Relaxed structures: Fm-3m Al(100) on P42/ncm AuI(001)

9 cells of Al(100) on 4 of AuI(001), with [01-1] along [100]; the film is strained by +1.4% and +1.4% in the plane and −1.3% along its normal. The learned potential PET-MAD placed the film on the substrate, for up to three pairs of terminations. DFT then relaxed up to 6 Å on each side of the interface, with the rest of the substrate held and the rest of the film rigid, and the same atoms of each slab alone.

The interface (Al54Au24I24), relaxed in r2SCAN+rVV10:
102
Lattice="8.5554 0 0 0 8.5554 0 0 0 44.8" pbc="T T F"
I 0 2.143 6.621
I 4.278 2.143 6.621
I 0 6.42 6.621
I 4.278 6.42 6.621
Au 1.066 1.072 8.785
Au 5.344 1.072 8.785
Au 3.212 3.21 8.787
Au 7.49 3.21 8.787
Au 1.066 5.349 8.785
Au 5.344 5.349 8.785
Au 3.212 7.488 8.787
Au 7.49 7.488 8.787
I 2.139 0 10.947
I 6.417 0 10.947
I 2.139 4.278 10.947
I 6.417 4.278 10.947
I 0 2.139 13.654
I 4.278 2.139 13.654
I 0 6.417 13.654
I 4.278 6.417 13.654
Au 3.208 1.069 15.8
Au 7.486 1.069 15.8
Au 1.069 3.208 15.8
Au 5.347 3.208 15.8
Au 3.208 5.347 15.8
Au 7.486 5.347 15.8
Au 1.069 7.486 15.8
Au 5.347 7.486 15.8
I 2.139 0 17.946
I 6.417 0 17.946
I 2.139 4.278 17.946
I 6.417 4.278 17.946
I 4.27 2.136 20.613
I 8.548 2.138 20.617
I 4.271 6.414 20.613
I 8.547 6.415 20.616
Au 5.358 1.043 22.743
Au 3.178 3.222 22.743
Au 5.346 5.324 22.75
Au 1.077 1.054 22.751
Au 7.454 3.215 22.75
Au 1.065 5.334 22.756
Au 3.19 7.497 22.75
Au 7.464 7.492 22.755
I 2.142 0.004 24.925
I 2.12 4.273 24.924
I 6.384 4.254 24.928
I 6.409 8.545 24.929
Al 1.242 2.148 28.296
Al 4.111 2.155 28.271
Al 6.97 2.157 28.303
Al 1.239 5.022 28.327
Al 4.116 5.019 28.298
Al 6.969 5.019 28.329
Al 1.24 7.845 28.322
Al 4.107 7.845 28.301
Al 6.973 7.842 28.335
Al 2.687 0.735 30.239
Al 5.525 0.735 30.242
Al 2.687 3.573 30.237
Al 5.525 3.573 30.243
Al 8.387 0.736 30.258
Al 8.387 3.572 30.257
Al 2.688 6.431 30.255
Al 5.525 6.431 30.261
Al 8.387 6.431 30.277
Al 1.256 2.155 32.167
Al 4.107 2.153 32.168
Al 6.959 2.153 32.167
Al 1.258 5.004 32.166
Al 4.106 5.005 32.167
Al 6.959 5.005 32.166
Al 1.257 7.858 32.166
Al 4.109 7.858 32.167
Al 6.957 7.859 32.165
Al 2.682 0.728 34.226
Al 5.534 0.728 34.226
Al 8.386 0.728 34.226
Al 2.682 3.58 34.226
Al 5.534 3.58 34.226
Al 8.386 3.58 34.226
Al 2.682 6.432 34.226
Al 5.534 6.432 34.226
Al 8.386 6.432 34.226
Al 1.255 2.153 36.217
Al 4.106 2.153 36.217
Al 6.958 2.153 36.217
Al 1.255 5.005 36.217
Al 4.106 5.005 36.217
Al 6.958 5.005 36.217
Al 1.255 7.856 36.217
Al 4.106 7.856 36.217
Al 6.958 7.856 36.217
Al 2.68 0.725 38.225
Al 5.532 0.725 38.225
Al 8.384 0.725 38.225
Al 2.68 3.576 38.225
Al 5.532 3.576 38.225
Al 8.384 3.576 38.225
Al 2.68 6.428 38.225
Al 5.532 6.428 38.225
Al 8.384 6.428 38.225

The strained slab of Fm-3m Al(100) alone (Al54), relaxed in r2SCAN+rVV10:
54
Lattice="8.5554 0 0 0 8.5554 0 0 0 23.04" pbc="T T F"
Al 1.256 2.159 6.622
Al 4.107 2.158 6.622
Al 6.959 2.158 6.621
Al 1.256 5.01 6.621
Al 4.107 5.01 6.622
Al 6.959 5.01 6.621
Al 1.256 7.862 6.622
Al 4.107 7.862 6.621
Al 6.959 7.862 6.622
Al 2.682 0.733 8.563
Al 5.533 0.733 8.563
Al 8.385 0.733 8.563
Al 2.682 3.584 8.563
Al 5.533 3.584 8.563
Al 8.385 3.584 8.563
Al 2.682 6.436 8.563
Al 5.533 6.436 8.563
Al 8.385 6.436 8.563
Al 1.256 2.159 10.472
Al 4.107 2.159 10.472
Al 6.959 2.159 10.472
Al 1.256 5.01 10.472
Al 4.107 5.01 10.472
Al 6.959 5.01 10.472
Al 1.256 7.862 10.472
Al 4.107 7.862 10.472
Al 6.959 7.862 10.472
Al 2.682 0.733 12.519
Al 5.534 0.733 12.519
Al 8.386 0.733 12.519
Al 2.682 3.585 12.519
Al 5.534 3.585 12.519
Al 8.386 3.585 12.519
Al 2.682 6.437 12.519
Al 5.534 6.437 12.519
Al 8.386 6.437 12.519
Al 1.254 2.158 14.51
Al 4.106 2.158 14.51
Al 6.958 2.158 14.51
Al 1.254 5.01 14.51
Al 4.106 5.01 14.51
Al 6.958 5.01 14.51
Al 1.254 7.862 14.51
Al 4.106 7.862 14.51
Al 6.958 7.862 14.51
Al 2.68 0.73 16.518
Al 5.532 0.73 16.518
Al 8.383 0.73 16.518
Al 2.68 3.582 16.518
Al 5.532 3.582 16.518
Al 8.383 3.582 16.518
Al 2.68 6.434 16.518
Al 5.532 6.434 16.518
Al 8.383 6.434 16.518
